Relaxed structures from a DFT study of these cases:
- (cyclopentadienyl)tris(dimethylamido)hafnium adsorbed on a full inhibitor layer of trimethoxy(phenyl)silane (bound by SiPh(OMe)3 → SiC9H13O3* + ½ H2; 1.3 per nm²) on bare W(110)
- the reaction HfCp(NMe2)3 → C11H22HfN3* + H* (by C-H scission; HfCp(NMe2)3 = (cyclopentadienyl)tris(dimethylamido)hafnium) at a full inhibitor layer of trimethoxy(phenyl)silane (bound by SiPh(OMe)3 → SiC9H13O3* + ½ H2; 1.3 per nm²) on bare W(110)
- the reaction [C3H9O3Si]* + HfCp(NMe2)3 → NMe2* + [C3H9O3Si]Hf(C5H5)(NMe2)2* (HfCp(NMe2)3 = (cyclopentadienyl)tris(dimethylamido)hafnium) at a full inhibitor layer of trimethoxy(phenyl)silane (bound by SiPh(OMe)3 → SiC9H13O3* + ½ H2; 1.3 per nm²) on bare W(110)
- the reaction HfCp(NMe2)3 → Hf(C5H5)(NMe2)2* + NMe2* (HfCp(NMe2)3 = (cyclopentadienyl)tris(dimethylamido)hafnium) at a full inhibitor layer of trimethoxy(phenyl)silane (bound by SiPh(OMe)3 → SiC9H13O3* + ½ H2; 1.3 per nm²) on bare W(110)
- (cyclopentadienyl)tris(dimethylamido)hafnium adsorbed on a full inhibitor layer of trimethoxy(phenyl)silane (bound by SiPh(OMe)3 → SiC9H13O3* + ½ H2; 1.3 per nm²), less one molecule per cell, on bare W(110)
- the reaction HfCp(NMe2)3 → C11H22HfN3* + H* (by C-H scission; HfCp(NMe2)3 = (cyclopentadienyl)tris(dimethylamido)hafnium) at a full inhibitor layer of trimethoxy(phenyl)silane (bound by SiPh(OMe)3 → SiC9H13O3* + ½ H2; 1.3 per nm²), less one molecule per cell, on bare W(110)

They can include metastable forms and reference structures, such as a clean host or a free molecule. Learned potentials proposed many of the starting structures, and made any amorphous part.

A slab (C29H49HfN3O6Si2W84), relaxed in r2SCAN+rVV10 with the first 42 atoms held:
174
Lattice="12.9382 0 0 -5.9863 11.47 0 0 0 30" pbc="T T F"
W 3.862 0.273 6
W 11.586 0.819 6
W 6.373 1.365 6
W 1.159 1.912 6
W 8.883 2.458 6
W 3.669 3.004 6
W -1.545 3.55 6
W 6.179 4.096 6
W 0.965 4.643 6
W 8.69 5.189 6
W 3.476 5.735 6
W -1.738 6.281 6
W 5.986 6.827 6
W 0.772 7.374 6
W 8.497 7.92 6
W 3.283 8.466 6
W -1.931 9.012 6
W 5.793 9.558 6
W 0.579 10.104 6
W -4.635 10.651 6
W 3.09 11.197 6
W 0 0 8.235
W 7.724 0.546 8.235
W 2.51 1.092 8.235
W 10.235 1.639 8.235
W 5.021 2.185 8.235
W -0.193 2.731 8.235
W 7.531 3.277 8.235
W 2.317 3.823 8.235
W 10.042 4.37 8.235
W 4.828 4.916 8.235
W -0.386 5.462 8.235
W 7.338 6.008 8.235
W 2.124 6.554 8.235
W -3.09 7.101 8.235
W 4.635 7.647 8.235
W -0.579 8.193 8.235
W 7.145 8.739 8.235
W 1.931 9.285 8.235
W -3.283 9.832 8.235
W 4.441 10.378 8.235
W -0.772 10.924 8.235
W 3.878 0.263 10.437
W -1.556 3.527 10.441
W 5.97 6.845 10.449
W 11.593 0.826 10.48
W 6.378 1.389 10.485
W 1.159 1.898 10.463
W 8.885 2.475 10.499
W 3.667 2.99 10.465
W 6.178 4.119 10.482
W 0.965 4.643 10.482
W 8.683 5.205 10.511
W 3.462 5.718 10.494
W -1.726 6.25 10.456
W 0.779 7.38 10.476
W 8.481 7.924 10.48
W 3.272 8.457 10.475
W -1.938 8.993 10.48
W 5.789 9.576 10.454
W 0.581 10.105 10.462
W -4.62 10.658 10.488
W 3.094 11.213 10.47
W 7.702 0.525 12.61
W 5.014 2.206 12.598
W -0.347 5.463 12.576
W 4.629 7.644 12.568
W -0.518 8.215 12.622
W 1.942 9.316 12.633
W 4.449 10.355 12.608
W -0.787 10.912 12.601
W 2.511 1.087 12.686
W 10.198 1.598 12.725
W -0.194 2.733 12.659
W 10.024 4.34 12.7
W 4.835 4.943 12.654
W 7.239 6.012 12.725
W -2.947 7.05 12.711
W 7.211 8.739 12.688
W -3.295 9.863 12.656
W 6.913 11.421 12.719
W 7.464 3.254 12.76
W 2.346 3.833 12.767
W 2.139 6.577 12.764
C -4.068 8.37 14.183
C 0.688 1.123 14.36
C 9.377 5.691 14.405
C 7.662 7.492 14.533
C 7.962 6.061 14.731
C 2.101 1.078 14.796
C -0.042 2.343 14.768
C 2.83 2.33 14.809
C 0.676 3.59 14.763
C -2.806 7.996 14.81
O 9.881 1.616 14.877
Si 9.502 3.306 14.885
C 2.142 3.63 14.916
C -2.553 6.603 14.917
O 7.796 3.253 14.977
H 0.138 4.473 15.123
O 2.209 6.473 15.053
H 3.854 2.316 15.186
H 6.918 7.889 15.229
H -2.082 8.723 15.165
H -0.951 2.268 15.345
H -1.586 6.254 15.279
H 2.487 0.23 15.353
H 1.434 8.338 15.449
H 7.441 5.546 15.53
H 3.207 8.228 15.551
H -0.814 10.438 15.576
H 11.076 0.174 15.73
H 7.027 1.454 15.67
Si 2.808 5.069 15.78
C 2.269 7.719 15.787
H 3.335 11.347 15.824
C 10.101 0.641 15.899
C 7.043 2.514 15.942
H 6.023 2.903 15.931
O 4.433 5.025 15.851
H 7.677 10.029 16.245
O 10.061 3.55 16.421
H 5.52 6.707 16.385
H 4.571 0.332 16.54
C -0.897 10.843 16.604
H -0.73 8.178 16.698
C 5.187 5.76 16.816
H 10.073 1.136 16.871
H 7.491 2.645 16.931
H 2.194 7.52 16.857
H 0.14 11.026 16.937
H -4.039 7.759 17.013
H 8.888 5.14 17.105
H 6.062 5.167 17.088
H 0.42 6.056 17.163
H 0.743 1.147 17.343
H 1.869 2.494 17.331
C 9.809 4.596 17.336
O 2.318 5.202 17.345
H -2.303 5.313 17.341
C 7.706 9.629 17.252
N -1.587 9.949 17.504
H 0.444 4.325 17.568
C 0.953 5.28 17.727
H 4.599 5.951 17.716
C 8.355 8.433 17.659
C -0.868 8.703 17.658
C 1.465 1.686 17.953
H 0.139 8.865 18.077
H 4.012 2.309 18.17
H 9.721 4.161 18.335
H -1.399 8.025 18.335
N 2.53 0.821 18.413
C 7.12 10.209 18.401
H 6.56 11.13 18.432
Hf -3.258 10.275 18.652
H 0.935 2.16 18.797
H 0.91 5.531 18.788
C 3.619 1.628 18.942
C 8.177 8.291 19.055
H 4.449 1.007 19.287
C 7.414 9.393 19.513
H 8.571 7.492 19.667
H 3.293 2.251 19.789
H -0.54 10.586 19.797
H 7.112 9.586 20.531
N -2.408 9.885 20.493
C -1.014 10.238 20.716
H -0.441 9.369 21.076
H -0.909 11.028 21.476
H -3.979 9.02 21.603
C -2.943 9.331 21.719
H -2.362 8.455 22.047
H -2.905 10.06 22.544

A slab (C29H49HfN3O6Si2W84), relaxed in r2SCAN+rVV10 with the first 42 atoms held:
174
Lattice="12.9382 0 0 -5.9863 11.47 0 0 0 30" pbc="T T F"
W 3.862 0.273 6
W 11.586 0.819 6
W 6.373 1.365 6
W 1.159 1.912 6
W 8.883 2.458 6
W 3.669 3.004 6
W -1.545 3.55 6
W 6.179 4.096 6
W 0.965 4.643 6
W 8.69 5.189 6
W 3.476 5.735 6
W -1.738 6.281 6
W 5.986 6.827 6
W 0.772 7.374 6
W 8.497 7.92 6
W 3.283 8.466 6
W -1.931 9.012 6
W 5.793 9.558 6
W 0.579 10.104 6
W -4.635 10.651 6
W 3.09 11.197 6
W 0 0 8.235
W 7.724 0.546 8.235
W 2.51 1.092 8.235
W 10.235 1.639 8.235
W 5.021 2.185 8.235
W -0.193 2.731 8.235
W 7.531 3.277 8.235
W 2.317 3.823 8.235
W 10.042 4.37 8.235
W 4.828 4.916 8.235
W -0.386 5.462 8.235
W 7.338 6.008 8.235
W 2.124 6.554 8.235
W -3.09 7.101 8.235
W 4.635 7.647 8.235
W -0.579 8.193 8.235
W 7.145 8.739 8.235
W 1.931 9.285 8.235
W -3.283 9.832 8.235
W 4.441 10.378 8.235
W -0.772 10.924 8.235
W 3.878 0.264 10.438
W -1.556 3.527 10.441
W 5.969 6.845 10.449
W 11.592 0.827 10.481
W 6.378 1.389 10.485
W 1.159 1.899 10.464
W 8.884 2.476 10.499
W 3.667 2.99 10.465
W 6.179 4.119 10.484
W 0.965 4.643 10.483
W 8.683 5.206 10.513
W 3.462 5.718 10.494
W -1.726 6.25 10.456
W 0.778 7.379 10.475
W 8.48 7.925 10.48
W 3.272 8.458 10.475
W -1.939 8.993 10.48
W 5.788 9.577 10.455
W 0.581 10.105 10.463
W -4.621 10.659 10.488
W 3.094 11.213 10.471
W 7.702 0.527 12.611
W 5.014 2.206 12.599
W -0.348 5.466 12.576
W 4.631 7.643 12.568
W -0.518 8.216 12.622
W 1.941 9.315 12.633
W 4.447 10.355 12.609
W -0.789 10.913 12.601
W 2.511 1.088 12.688
W 10.197 1.599 12.726
W -0.194 2.734 12.659
W 10.023 4.341 12.699
W 4.836 4.942 12.655
W 7.24 6.013 12.728
W -2.946 7.051 12.712
W 7.21 8.739 12.687
W -3.297 9.863 12.656
W 6.912 11.422 12.719
W 7.461 3.252 12.761
W 2.346 3.834 12.768
W 2.139 6.577 12.763
C -4.07 8.372 14.185
C 0.687 1.124 14.36
C 9.372 5.691 14.404
C 7.661 7.495 14.534
C 7.957 6.063 14.735
C 2.099 1.075 14.798
C -0.041 2.345 14.77
C 2.83 2.326 14.814
C 0.679 3.59 14.766
C -2.807 7.996 14.809
O 9.881 1.619 14.876
Si 9.501 3.31 14.884
C 2.145 3.629 14.918
C -2.556 6.602 14.915
O 7.796 3.257 14.978
H 0.142 4.474 15.127
O 2.213 6.474 15.054
H 3.854 2.309 15.192
H 6.915 7.893 15.229
H -2.083 8.722 15.164
H -0.951 2.271 15.345
H -1.59 6.251 15.28
H 2.481 0.226 15.355
H 1.503 8.368 15.431
H 7.438 5.549 15.536
H 3.267 8.192 15.568
H -0.847 10.49 15.552
H 11.073 0.178 15.734
H 7.026 1.458 15.672
Si 2.81 5.068 15.781
C 2.307 7.718 15.787
H 3.332 11.348 15.817
C 10.097 0.643 15.898
C 7.047 2.518 15.946
H 6.028 2.91 15.946
O 4.435 5.033 15.858
H 7.67 9.999 16.255
O 10.062 3.553 16.419
H 5.521 6.716 16.391
H 4.553 0.372 16.545
C -0.912 10.883 16.588
H -0.703 8.225 16.666
C 5.181 5.774 16.826
H 10.062 1.135 16.87
H 7.504 2.645 16.932
H 2.204 7.526 16.856
H 0.13 11.063 16.904
H -3.995 7.755 17.013
H 8.869 5.118 17.126
H 6.051 5.181 17.114
H 0.424 6.069 17.165
H 0.704 1.105 17.331
H 1.809 2.47 17.311
C 9.804 4.593 17.34
O 2.315 5.201 17.345
H -2.323 5.326 17.332
C 7.713 9.599 17.262
N -1.583 9.976 17.489
H 0.435 4.338 17.573
C -0.845 8.74 17.63
C 0.951 5.29 17.729
H 4.58 5.973 17.716
C 8.391 8.417 17.664
C 1.414 1.663 17.939
H 0.163 8.915 18.044
H 3.948 2.334 18.19
H 9.743 4.153 18.339
H -1.36 8.048 18.305
N 2.491 0.819 18.413
C 7.122 10.165 18.415
H 6.543 11.075 18.45
Hf -3.25 10.279 18.651
H 0.873 2.136 18.775
H 0.913 5.543 18.79
C 3.558 1.645 18.955
C 8.228 8.271 19.062
H 4.395 1.036 19.309
C 7.441 9.355 19.524
H 8.644 7.482 19.671
H 3.213 2.259 19.801
H -0.514 10.616 19.767
H 7.138 9.539 20.544
N -2.374 9.919 20.486
C -0.978 10.274 20.693
H -0.401 9.408 21.055
H -0.868 11.069 21.446
H -3.94 9.079 21.62
C -2.902 9.386 21.724
H -2.323 8.512 22.061
H -2.854 10.127 22.537

A slab (C29H49HfN3O6Si2W84), relaxed in r2SCAN+rVV10 with the first 42 atoms held:
174
Lattice="12.9382 0 0 -5.9863 11.47 0 0 0 30" pbc="T T F"
W 3.862 0.273 6
W 11.586 0.819 6
W 6.373 1.365 6
W 1.159 1.912 6
W 8.883 2.458 6
W 3.669 3.004 6
W -1.545 3.55 6
W 6.179 4.096 6
W 0.965 4.643 6
W 8.69 5.189 6
W 3.476 5.735 6
W -1.738 6.281 6
W 5.986 6.827 6
W 0.772 7.374 6
W 8.497 7.92 6
W 3.283 8.466 6
W -1.931 9.012 6
W 5.793 9.558 6
W 0.579 10.104 6
W -4.635 10.651 6
W 3.09 11.197 6
W 0 0 8.235
W 7.724 0.546 8.235
W 2.51 1.092 8.235
W 10.235 1.639 8.235
W 5.021 2.185 8.235
W -0.193 2.731 8.235
W 7.531 3.277 8.235
W 2.317 3.823 8.235
W 10.042 4.37 8.235
W 4.828 4.916 8.235
W -0.386 5.462 8.235
W 7.338 6.008 8.235
W 2.124 6.554 8.235
W -3.09 7.101 8.235
W 4.635 7.647 8.235
W -0.579 8.193 8.235
W 7.145 8.739 8.235
W 1.931 9.285 8.235
W -3.283 9.832 8.235
W 4.441 10.378 8.235
W -0.772 10.924 8.235
W -1.561 3.525 10.432
W -1.724 6.257 10.448
W 5.973 6.848 10.45
W 3.863 0.252 10.465
W 11.59 0.824 10.478
W 6.369 1.377 10.482
W 1.158 1.896 10.46
W 8.879 2.472 10.481
W 3.667 2.988 10.462
W 6.177 4.123 10.471
W 0.963 4.638 10.471
W 8.684 5.211 10.502
W 3.462 5.723 10.488
W 0.779 7.371 10.476
W 8.493 7.935 10.501
W 3.281 8.459 10.469
W -1.934 9.008 10.519
W 5.797 9.575 10.461
W 0.598 10.1 10.453
W -4.621 10.66 10.501
W 3.103 11.211 10.459
W 7.669 0.553 12.622
W 4.986 2.247 12.589
W -0.213 2.733 12.641
W -0.343 5.452 12.571
W 4.63 7.655 12.571
W 1.957 9.303 12.622
W 4.443 10.359 12.603
W 2.468 1.122 12.686
W 10.181 1.601 12.724
W 7.439 3.26 12.723
W 10.012 4.307 12.659
W 4.823 4.958 12.652
W 7.243 6.02 12.721
W 2.145 6.56 12.729
W -2.918 7.002 12.747
W -0.478 8.162 12.655
W 7.208 8.723 12.7
W -0.81 10.959 12.737
W 6.897 11.422 12.718
W 2.332 3.85 12.755
W -3.288 9.824 12.753
H 0.691 8.81 13.929
H 0.585 11.349 13.924
C -3.971 8.255 14.242
C 0.618 1.209 14.328
C 9.328 5.551 14.436
C 7.711 7.452 14.547
C -1.799 10.604 14.535
H -2.93 10.363 14.563
C -0.105 2.428 14.747
C 0.642 3.67 14.701
C 7.93 5.994 14.735
C 2.027 1.161 14.771
C 2.78 2.395 14.773
O 9.832 1.608 14.851
O 7.746 3.221 14.904
Si 9.446 3.312 14.863
C 2.11 3.691 14.899
C -2.553 6.39 14.935
C -2.733 7.788 14.87
H 3.808 2.36 15.144
H 0.123 4.57 15.053
O 2.097 6.481 15.107
H 6.967 7.875 15.229
H -1.943 8.442 15.219
H -1.009 2.374 15.335
H -1.603 5.976 15.275
H 2.319 0.368 15.442
H 7.385 5.506 15.535
H 4.875 7.275 15.622
H 2.343 8.465 15.614
H 6.17 2.17 15.661
O 4.426 5.25 15.737
H 0.529 10.052 15.679
H 3.343 11.279 15.702
H 11.055 0.243 15.782
Si 2.796 5.106 15.756
H 0.698 7.823 15.784
C 10.036 0.63 15.867
C 1.754 7.6 15.934
N -1.508 10.598 15.86
H 6.26 0.296 15.989
C 6.835 2.981 15.966
H 7.134 10.468 15.963
H 6.227 3.87 16.14
C -0.095 10.766 16.222
C 4.929 6.447 16.34
O 9.967 3.488 16.424
H 8.101 9.128 16.549
H 5.969 6.284 16.617
H 9.883 1.092 16.843
H 7.385 2.699 16.869
C 7.566 10.024 16.871
H 1.951 7.365 16.982
H 0.407 1.232 17.129
H 3.397 1.529 17.138
H 8.92 5.166 17.094
H 4.365 6.701 17.243
H -0.817 7.8 17.309
H 0.037 10.602 17.298
C 9.763 4.522 17.36
H -2.282 5.148 17.445
O 2.429 5.125 17.366
H -3.47 7.473 17.372
H 0.824 3.8 17.48
H 6.742 9.717 17.537
N -4.475 10.953 17.534
H 0.387 5.52 17.552
H 4.959 2.156 17.681
Hf -2.542 10.426 17.776
C 1.14 4.78 17.85
C 0.8 0.661 17.983
C 4.009 1.724 18.026
C -2.884 7.984 18.121
C -1.476 8.16 18.085
H 9.566 4.07 18.337
H -0.057 0.38 18.614
H 1.449 1.312 18.569
H 3.485 2.496 18.608
N 4.221 0.51 18.804
H 1.182 4.755 18.94
C -1.099 8.894 19.229
C -3.373 8.606 19.291
H -0.097 9.205 19.483
H -4.408 8.667 19.592
H 6.013 1.195 19.671
C 5.035 0.78 19.962
C -2.275 9.182 19.968
H -0.773 11.345 20.539
H 4.56 1.519 20.623
H -2.329 9.745 20.887

A slab (C29H49HfN3O6Si2W84), relaxed in r2SCAN+rVV10 with the first 42 atoms held:
174
Lattice="12.9382 0 0 -5.9863 11.47 0 0 0 30" pbc="T T F"
W 3.862 0.273 6
W 11.586 0.819 6
W 6.373 1.365 6
W 1.159 1.912 6
W 8.883 2.458 6
W 3.669 3.004 6
W -1.545 3.55 6
W 6.179 4.096 6
W 0.965 4.643 6
W 8.69 5.189 6
W 3.476 5.735 6
W -1.738 6.281 6
W 5.986 6.827 6
W 0.772 7.374 6
W 8.497 7.92 6
W 3.283 8.466 6
W -1.931 9.012 6
W 5.793 9.558 6
W 0.579 10.104 6
W -4.635 10.651 6
W 3.09 11.197 6
W 0 0 8.235
W 7.724 0.546 8.235
W 2.51 1.092 8.235
W 10.235 1.639 8.235
W 5.021 2.185 8.235
W -0.193 2.731 8.235
W 7.531 3.277 8.235
W 2.317 3.823 8.235
W 10.042 4.37 8.235
W 4.828 4.916 8.235
W -0.386 5.462 8.235
W 7.338 6.008 8.235
W 2.124 6.554 8.235
W -3.09 7.101 8.235
W 4.635 7.647 8.235
W -0.579 8.193 8.235
W 7.145 8.739 8.235
W 1.931 9.285 8.235
W -3.283 9.832 8.235
W 4.441 10.378 8.235
W -0.772 10.924 8.235
W 3.878 0.268 10.438
W 11.605 0.814 10.447
W -1.552 3.529 10.431
W -1.726 6.246 10.444
W 6.377 1.394 10.486
W 1.155 1.9 10.46
W 8.867 2.468 10.489
W 3.669 3.004 10.473
W 6.172 4.124 10.487
W 0.965 4.642 10.478
W 8.684 5.199 10.516
W 3.462 5.721 10.503
W 5.969 6.837 10.46
W 0.791 7.391 10.475
W 8.478 7.923 10.481
W 3.272 8.453 10.476
W -1.934 8.996 10.461
W 5.792 9.567 10.461
W 0.59 10.122 10.476
W -4.619 10.65 10.486
W 3.083 11.2 10.492
W 5.009 2.204 12.599
W -0.366 5.455 12.553
W 4.615 7.657 12.566
W -0.539 8.232 12.597
W 4.473 10.37 12.606
W -0.808 10.929 12.57
W 2.512 1.077 12.663
W 10.189 1.628 12.667
W -0.201 2.735 12.656
W 7.45 3.267 12.721
W 2.332 3.814 12.745
W 10.028 4.336 12.716
W 4.803 4.957 12.731
W 7.253 6.02 12.738
W 2.111 6.606 12.744
W -2.935 7.055 12.676
W 7.223 8.715 12.708
W 1.889 9.332 12.738
W -3.299 9.851 12.66
W 6.912 11.42 12.702
W 7.778 0.523 12.766
C -3.981 8.358 14.2
C 0.684 1.073 14.353
C 9.492 5.651 14.368
N 1.881 10.61 14.511
C 7.77 7.466 14.562
Si 9.315 2.639 14.676
C 8.084 6.018 14.721
C 2.096 1.006 14.781
C -0.042 2.27 14.801
C 2.834 2.251 14.793
C -2.707 7.968 14.794
H 4.024 10.634 14.807
O 7.705 3.177 14.93
C 0.67 3.5 14.871
C 2.134 3.531 14.919
C -2.445 6.575 14.869
H -0.215 10.705 14.914
O 2.003 6.397 15.016
H 3.867 2.236 15.148
H -1.955 8.685 15.116
H -1.464 6.234 15.202
H 2.47 0.141 15.316
H -1 2.171 15.29
H 0.146 4.375 15.262
O 4.466 5.235 15.276
H 4.904 7.272 15.279
H 0.536 7.789 15.259
H 7.06 7.863 15.29
C 0.746 10.646 15.445
C 3.075 10.586 15.371
H 6.161 1.954 15.531
Si 2.838 5.054 15.538
H 7.622 5.48 15.544
C 6.767 2.777 15.921
C 5.001 6.399 15.938
C 1.217 7.223 15.895
H 3.092 9.673 15.979
H 3.1 11.458 16.037
H 6.814 0.039 16.112
H 6.115 3.627 16.136
H 6.048 6.22 16.15
H 0.713 9.757 16.085
O 9.903 2.668 16.229
H 1.869 7.904 16.44
H -1.992 10.282 16.517
H 0.67 6.601 16.605
H 7.295 2.45 16.822
H -2.181 4.444 16.863
H 4.465 6.586 16.872
H 4.454 1.112 17.03
H 8.993 4.386 16.999
C 9.909 3.794 17.093
O 2.618 5.198 17.173
H -1.483 8.997 17.622
C -1.881 10.015 17.579
H 2.583 3.186 17.703
H 9.643 1.084 17.994
C 3.016 4.137 18.028
H -2.897 10.005 18.007
C 4.522 0.833 18.093
H 10.001 3.439 18.121
H 4.108 4.035 18.051
N -1.005 10.943 18.253
H 3.519 0.99 18.526
H 2.579 7.26 18.499
H 5.207 1.542 18.573
O 8.054 0.006 18.72
H 3.1 8.941 18.738
C 9.28 0.649 18.929
H 0.256 6.657 18.915
H 2.665 4.363 19.036
C 2.466 8.146 19.137
N 1.081 8.579 19.193
H 4.048 11.413 19.298
Hf 0.57 10.533 19.488
C 0.217 7.5 19.62
H 9.177 1.453 19.67
H -0.826 7.827 19.678
H 2.849 7.873 20.136
H 0.499 7.106 20.611
H 4.268 0.557 21.107
H 6.659 1.774 21.168
C 5.209 0.097 21.367
C 6.467 0.735 21.396
C -0.584 10.206 21.705
H -1.356 9.453 21.766
C 1.455 11.241 21.764
H 2.516 11.416 21.859
C 0.795 10.01 21.965
H 1.262 9.076 22.238

A slab (C20H36HfN3O3SiW84), relaxed in r2SCAN+rVV10 with the first 42 atoms held:
148
Lattice="12.9382 0 0 -5.9863 11.47 0 0 0 27.5" pbc="T T F"
W 3.862 0.273 6
W 11.586 0.819 6
W 6.373 1.365 6
W 1.159 1.912 6
W 8.883 2.458 6
W 3.669 3.004 6
W -1.545 3.55 6
W 6.179 4.096 6
W 0.965 4.643 6
W 8.69 5.189 6
W 3.476 5.735 6
W -1.738 6.281 6
W 5.986 6.827 6
W 0.772 7.374 6
W 8.497 7.92 6
W 3.283 8.466 6
W -1.931 9.012 6
W 5.793 9.558 6
W 0.579 10.104 6
W -4.635 10.651 6
W 3.09 11.197 6
W 0 0 8.235
W 7.724 0.546 8.235
W 2.51 1.092 8.235
W 10.235 1.639 8.235
W 5.021 2.185 8.235
W -0.193 2.731 8.235
W 7.531 3.277 8.235
W 2.317 3.823 8.235
W 10.042 4.37 8.235
W 4.828 4.916 8.235
W -0.386 5.462 8.235
W 7.338 6.008 8.235
W 2.124 6.554 8.235
W -3.09 7.101 8.235
W 4.635 7.647 8.235
W -0.579 8.193 8.235
W 7.145 8.739 8.235
W 1.931 9.285 8.235
W -3.283 9.832 8.235
W 4.441 10.378 8.235
W -0.772 10.924 8.235
W 3.879 0.267 10.44
W -1.561 3.551 10.44
W 11.58 0.809 10.5
W 6.375 1.374 10.47
W 1.154 1.906 10.456
W 8.872 2.441 10.486
W 3.677 3.007 10.472
W 6.18 4.106 10.464
W 0.964 4.649 10.471
W 8.691 5.195 10.468
W 3.464 5.725 10.499
W -1.733 6.282 10.47
W 5.977 6.821 10.474
W 0.776 7.377 10.462
W 8.5 7.921 10.465
W 3.283 8.477 10.491
W -1.928 9.007 10.47
W 5.793 9.564 10.468
W 0.599 10.125 10.483
W -4.629 10.655 10.473
W 3.103 11.208 10.469
W 5.026 2.211 12.575
W -0.192 2.753 12.644
W 7.533 3.313 12.608
W 10.037 4.368 12.601
W -0.407 5.482 12.591
W 7.369 6.017 12.618
W 4.65 7.667 12.588
W -0.58 8.191 12.622
W 7.173 8.727 12.624
W 1.919 9.309 12.597
W -3.284 9.802 12.621
W -0.796 10.912 12.598
W 2.535 1.097 12.655
W 10.199 1.61 12.682
W 2.339 3.844 12.732
W 4.837 4.939 12.736
W 2.107 6.58 12.736
W -3.081 7.104 12.653
W 6.945 11.401 12.707
W 7.705 0.576 12.795
W 4.461 10.389 12.837
C 0.724 1.103 14.32
C 0.008 2.315 14.749
C 2.119 1.017 14.791
C 0.74 3.541 14.819
C 2.864 2.239 14.853
C 2.201 3.542 14.919
H 4.553 7.895 14.92
H -0.716 11.351 14.851
N 7.251 0.648 15.013
O 4.651 5.106 14.996
O 2.16 6.391 14.989
H 5.879 2.26 15.099
N 4.555 10.009 15.115
H -0.978 2.231 15.183
H 3.881 2.196 15.241
H 7.571 2.735 15.196
H 0.215 4.42 15.19
H 2.959 8.637 15.201
H 2.49 0.123 15.282
H 6.544 9.307 15.343
H 0.546 10.144 15.272
H 9.344 3.557 15.424
C 0.233 11.172 15.429
Hf 9.321 0.286 15.456
C 6.856 1.968 15.516
Si 3.048 5.04 15.455
H 6.199 6.365 15.536
C 4.01 8.707 15.464
H 1.031 8.003 15.598
H 6.361 11.041 15.563
H 6.513 4.631 15.734
H 0.184 6.455 15.651
C 1.138 6.949 15.849
C 5.878 10.083 15.754
C 5.77 5.415 15.863
H 10.863 3.899 16.237
N 10.249 1.884 16.345
C 9.941 3.301 16.302
H 4.144 8.492 16.533
H -0.029 11.314 16.483
H 6.792 1.972 16.612
H 5.786 9.903 16.836
H 5.423 5.469 16.893
H 1.442 6.834 16.888
O 3.155 5.19 17.088
H 9.405 3.628 17.207
H -0.866 2.305 17.328
H 11.578 0.623 17.421
C 11.2 1.645 17.425
H 2.354 3.373 17.725
H 2.346 8.681 17.675
C 2.896 10.858 17.678
H 3.98 10.769 17.772
C 2.07 9.696 17.909
C 2.383 4.429 18.008
H 1.355 4.801 18.062
C 8.17 0.497 18.281
H 8.534 1.511 18.359
H 10.742 1.83 18.407
C 0.908 10.095 18.533
C 6.957 0.033 18.75
H 0.076 9.455 18.797
H 2.84 4.526 18.992
H 6.185 0.634 19.211
